Relaxed structures: Fm-3m Ag(100) on Pm-3m BaMoO3(100)

2 cells of Ag(100) on 1 of BaMoO3(100), with [010] along [010]; the film is strained by −1.3% and −1.3% in the plane and +1.8% along its normal. The learned potential PET-MAD placed the film on the substrate, for up to three pairs of terminations. DFT then relaxed up to 6 Å on each side of the interface, with the rest of the substrate held and the rest of the film rigid, and the same atoms of each slab alone.

The interface (Ag12Ba3Mo3O9), relaxed in r2SCAN+rVV10:
27
Lattice="4.0299 0 0 0 4.0299 0 0 0 35.84" pbc="T T F"
O 2.015 2.011 6.555
Ba 0.002 4.027 6.637
O 0.001 2.013 8.548
O 2.018 4.027 8.547
Mo 2.015 2.013 8.565
O 2.017 2.016 10.6
Ba 4.027 4.026 10.603
O 2.014 0 12.582
O 0 2.014 12.582
Mo 2.014 2.014 12.591
O 2.014 2.015 14.565
Ba 4.029 0 14.703
O 2.014 0 16.576
Mo 2.013 2.016 16.602
O 4.028 2.015 16.576
Ag 2.007 0.005 19.029
Ag 4.022 2.02 19.029
Ag 2.007 2.02 21.045
Ag 4.022 0.005 21.09
Ag 2.007 0.005 23.134
Ag 4.022 2.02 23.134
Ag 4.022 0.005 25.202
Ag 2.007 2.02 25.202
Ag 2.004 0.003 27.288
Ag 4.019 2.018 27.288
Ag 4.018 0.004 29.334
Ag 2.003 2.019 29.334

The strained slab of Fm-3m Ag(100) alone (Ag12), relaxed in r2SCAN+rVV10:
12
Lattice="4.0299 0 0 0 4.0299 0 0 0 24" pbc="T T F"
Ag 2.006 0.005 6.83
Ag 4.021 2.019 6.83
Ag 4.02 0.004 8.878
Ag 2.005 2.02 8.875
Ag 2.007 0.004 10.961
Ag 4.022 2.019 10.958
Ag 4.023 0.008 13.038
Ag 2.008 2.023 13.038
Ag 2.005 0.006 15.124
Ag 4.02 2.021 15.124
Ag 4.02 0.007 17.17
Ag 2.005 2.022 17.17

The interface (Ag12Ba3Mo3O9), relaxed in r2SCAN+rVV10:
27
Lattice="4.0299 0 0 0 4.0299 0 0 0 38.4" pbc="T T F"
O 0.001 2.014 7.353
Mo 2.016 2.017 7.438
O 2.017 4.027 7.351
Ba 4.028 4.029 9.306
O 2.017 2.012 9.37
O 0.001 2.014 11.388
Mo 2.015 2.015 11.4
O 2.018 4.029 11.387
Ba 0.001 0 13.434
O 2.015 2.014 13.374
O 0.001 2.014 15.432
O 2.016 4.029 15.432
Mo 2.016 2.014 15.455
O 2.016 2.014 17.376
Ba 0.001 4.028 17.596
Ag 0.01 1.993 20.702
Ag 2.025 4.007 20.702
Ag 2.025 1.992 22.762
Ag 0.01 4.007 22.757
Ag 0.011 1.992 24.813
Ag 2.026 4.007 24.813
Ag 2.026 1.992 26.862
Ag 0.011 4.007 26.862
Ag 0.008 1.989 28.947
Ag 2.023 4.005 28.947
Ag 2.022 1.991 30.994
Ag 0.007 4.006 30.994
